Relaxed crystal structures

LiBi2Sb (P4/mmm), relaxed in r2SCAN+rVV10:
{"group": "P4/mmm", "cell": {"a": 3.264, "c": 10.34}, "sites": [["Li", "1c", 0.5, 0.5, 0], ["Bi", "2g", 0, 0, 0.1984], ["Sb", "1b", 0, 0, 0.5]]}

KSbTe (Cmme), relaxed in r2SCAN+rVV10:
{"group": "Cmme", "cell": {"a": 6.242, "b": 11.464, "c": 6.2}, "sites": [["K", "4g", 0, 0.25, 0.2642], ["Sb", "4a", 0.25, 0, 0], ["Te", "4b", 0.25, 0, 0.5]]}

LiAcSb2Te (P4/nmm), relaxed in r2SCAN+rVV10:
{"group": "P4/nmm", "origin": 2, "cell": {"a": 4.473, "c": 14.418}, "sites": [["Li", "2c", 0.25, 0.25, 0.9978], ["Sb", "4f", 0.75, 0.25, 0.1512], ["Ac", "2c", 0.25, 0.25, 0.3456], ["Te", "2c", 0.25, 0.25, 0.5865]]}

NaAcSb2Te (P4/nmm), relaxed in r2SCAN+rVV10:
{"group": "P4/nmm", "origin": 2, "cell": {"a": 4.519, "c": 14.836}, "sites": [["Na", "2c", 0.25, 0.25, 1.0006], ["Sb", "4f", 0.75, 0.25, 0.1657], ["Ac", "2c", 0.25, 0.25, 0.3527], ["Te", "2c", 0.25, 0.25, 0.585]]}

NaAcSb2Se (P21/m), relaxed in r2SCAN+rVV10:
{"group": "P2_1/m", "cell": {"a": 4.45, "b": 4.404, "c": 14.403, "beta": 90.53}, "sites": [["Na", "2e", 0.2412, 0.25, -0.0005], ["Ac", "2e", 0.2442, 0.25, 0.368], ["Sb", "2e", 0.7198, 0.25, 0.8293], ["Sb", "2e", 0.7246, 0.25, 0.1732], ["Se", "2e", 0.2525, 0.25, 0.5862]]}

NaAcSb2S (P4/nmm), relaxed in r2SCAN+rVV10:
{"group": "P4/nmm", "origin": 2, "cell": {"a": 4.351, "c": 14.196}, "sites": [["Na", "2c", 0.25, 0.25, -0.0003], ["Sb", "4f", 0.75, 0.25, 0.1739], ["Ac", "2c", 0.25, 0.25, 0.3737], ["S", "2c", 0.25, 0.25, 0.5845]]}

LiAcSb2S (P4/nmm), relaxed in r2SCAN+rVV10:
{"group": "P4/nmm", "origin": 2, "cell": {"a": 4.304, "c": 13.788}, "sites": [["Li", "2c", 0.25, 0.25, 0.9981], ["Sb", "4f", 0.75, 0.25, 0.1615], ["Ac", "2c", 0.25, 0.25, 0.3695], ["S", "2c", 0.25, 0.25, 0.5872]]}

LiAcSb2Se (P4/nmm), relaxed in r2SCAN+rVV10:
{"group": "P4/nmm", "origin": 2, "cell": {"a": 4.371, "c": 13.941}, "sites": [["Li", "2c", 0.25, 0.25, 0.9975], ["Sb", "4f", 0.75, 0.25, 0.1573], ["Ac", "2c", 0.25, 0.25, 0.3614], ["Se", "2c", 0.25, 0.25, 0.5883]]}

LiAcSb2Se (P21/m), relaxed in r2SCAN+rVV10:
{"group": "P2_1/m", "cell": {"a": 4.429, "b": 4.344, "c": 14.055, "beta": 93.98}, "sites": [["Li", "2e", 0.2568, 0.25, 0.9918], ["Ac", "2e", 0.2178, 0.25, 0.3633], ["Sb", "2e", 0.784, 0.25, 0.8409], ["Sb", "2e", 0.6633, 0.25, 0.1625], ["Se", "2e", 0.2698, 0.25, 0.5882]]}

LiAcSb2Se (P4/nmm), relaxed in PBEsol:
{"group": "P4/nmm", "origin": 2, "cell": {"a": 4.341, "c": 13.819}, "sites": [["Li", "2c", 0.25, 0.25, 0.998], ["Sb", "4f", 0.75, 0.25, 0.1602], ["Ac", "2c", 0.25, 0.25, 0.3636], ["Se", "2c", 0.25, 0.25, 0.5898]]}

LiAcSb2Se (I4/mmm), relaxed in r2SCAN+rVV10:
{"group": "I4/mmm", "cell": {"a": 4.371, "c": 27.878}, "sites": [["Li", "2a", 0, 0, 0], ["Li", "2b", 0, 0, 0.5], ["Sb", "8g", 0, 0.5, 0.0787], ["Ac", "4e", 0, 0, 0.1807], ["Se", "4e", 0, 0, 0.2941]]}

LiAcSb2Se (Cm), relaxed in r2SCAN+rVV10:
{"group": "Cm", "cell": {"a": 6.194, "b": 6.199, "c": 14.119, "beta": 95.3}, "sites": [["Li", "2a", 0.0137, 0, 0.0082], ["Li", "2a", 0.504, 0, 0.016], ["Sb", "4b", 0.2845, 0.2602, 0.1635], ["Sb", "4b", 0.4211, 0.235, 0.84], ["Ac", "2a", 0.0799, 0, 0.3667], ["Ac", "2a", 0.6376, 0, 0.64], ["Se", "2a", 0.1261, 0, 0.5896], ["Se", "2a", 0.5891, 0, 0.4137]]}
